Relaxed surfaces of WIr2 (Cmcm)

Miller indices refer to the conventional cell with roughly a = 2.8 Å, b = 14.3 Å, c = 4.3 Å. A slab's termination, or an adsorbate's site, needn't be the most stable one. Unless it was free, the lattice is the bulk crystal's, which may come from another functional.

A (001) slab (8 Ir and 4 W atoms), relaxed in RPBE:
12
Lattice="2.7993 0 0 -1.3997 7.2607 0 0 0 21.4087" pbc="T T F"
Ir 1.4 4.029 7.379
Ir 0.001 6.416 7.388
W 0 1.616 7.502
W 1.401 5.637 9.543
Ir 1.401 0.812 9.613
Ir 0 3.268 9.58
Ir 1.399 3.992 11.829
Ir -0.001 6.449 11.796
W -0.001 1.624 11.866
W 1.4 5.644 13.907
Ir 1.399 0.845 14.02
Ir 0 3.232 14.029

A (001) slab with N added as an adsorbate (16 Ir, 1 N and 8 W atoms), relaxed in RPBE with the first 12 atoms held:
25
Lattice="5.5986 0 0 -1.3997 7.2607 0 0 0 21.4087" pbc="T T F"
Ir 1.4 4.029 6.129
Ir 4.199 4.029 6.129
Ir 0.001 6.416 6.138
Ir 2.8 6.416 6.138
W 0 1.616 6.252
W 2.799 1.616 6.252
Ir 0 3.268 8.33
Ir 2.8 3.268 8.33
W 1.401 5.637 8.293
W 4.2 5.637 8.293
Ir 1.401 0.812 8.363
Ir 4.2 0.812 8.363
Ir 0.003 6.45 10.54
W 0.001 1.606 10.619
W 2.805 1.62 10.609
Ir 1.401 3.978 10.562
Ir 4.198 3.979 10.572
Ir 2.798 6.441 10.591
Ir 4.202 0.865 12.741
W 1.418 5.598 12.71
W 4.191 5.63 12.708
Ir 1.407 0.938 12.837
Ir -0.01 3.165 12.755
Ir 2.805 3.252 12.765
N 0.011 6.412 13.813

A (001) slab with N added as an adsorbate (16 Ir, 1 N and 8 W atoms), relaxed in RPBE with the first 12 atoms held:
25
Lattice="5.5986 0 0 -1.3997 7.2607 0 0 0 21.4087" pbc="T T F"
Ir 1.4 4.029 6.129
Ir 4.199 4.029 6.129
Ir 0.001 6.416 6.138
Ir 2.8 6.416 6.138
W 0 1.616 6.252
W 2.799 1.616 6.252
Ir 0 3.268 8.33
Ir 2.8 3.268 8.33
W 1.401 5.637 8.293
W 4.2 5.637 8.293
Ir 1.401 0.812 8.363
Ir 4.2 0.812 8.363
Ir -0.003 6.445 10.506
W 0.008 1.63 10.588
W 2.793 1.622 10.596
Ir 1.406 4.003 10.584
Ir 4.192 3.994 10.578
Ir 2.806 6.447 10.561
Ir 1.407 0.785 12.747
Ir 4.208 0.865 12.736
Ir 0.004 3.176 12.741
W 4.201 5.614 12.711
W 1.387 5.694 12.717
Ir 2.774 3.034 12.902
N 2.779 4.892 13.821

A (001) slab with O added as an adsorbate (16 Ir, 1 O and 8 W atoms), relaxed in RPBE with the first 12 atoms held:
25
Lattice="5.5986 0 0 -1.3997 7.2607 0 0 0 21.4087" pbc="T T F"
Ir 1.4 4.029 6.129
Ir 4.199 4.029 6.129
Ir 0.001 6.416 6.138
Ir 2.8 6.416 6.138
W 0 1.616 6.252
W 2.799 1.616 6.252
Ir 0 3.268 8.33
Ir 2.8 3.268 8.33
W 1.401 5.637 8.293
W 4.2 5.637 8.293
Ir 1.401 0.812 8.363
Ir 4.2 0.812 8.363
W 0.01 1.61 10.618
W 2.793 1.626 10.608
Ir 1.405 3.997 10.562
Ir 4.196 3.992 10.571
Ir 2.801 6.435 10.596
Ir 0 6.45 10.556
Ir 4.197 0.88 12.744
Ir 0.006 3.176 12.74
W 1.416 5.597 12.714
W 4.194 5.603 12.718
Ir 1.401 0.911 12.778
Ir 2.787 3.278 12.759
O 0.016 6.248 13.982

A (001) slab with O added as an adsorbate (16 Ir, 1 O and 8 W atoms), relaxed in RPBE with the first 12 atoms held:
25
Lattice="5.5986 0 0 -1.3997 7.2607 0 0 0 21.4087" pbc="T T F"
Ir 1.4 4.029 6.129
Ir 4.199 4.029 6.129
Ir 0.001 6.416 6.138
Ir 2.8 6.416 6.138
W 0 1.616 6.252
W 2.799 1.616 6.252
Ir 0 3.268 8.33
Ir 2.8 3.268 8.33
W 1.401 5.637 8.293
W 4.2 5.637 8.293
Ir 1.401 0.812 8.363
Ir 4.2 0.812 8.363
Ir 1.401 3.985 10.547
Ir 4.198 3.982 10.539
Ir -0.014 6.436 10.548
Ir 2.811 6.433 10.546
W 0.001 1.62 10.609
W 2.803 1.616 10.616
W 1.403 5.662 12.598
Ir 4.192 0.863 12.746
Ir 0.006 3.205 12.743
Ir 1.413 0.864 12.752
Ir 2.79 3.215 12.753
W 4.203 5.647 13.056
O 4.218 5.671 14.785
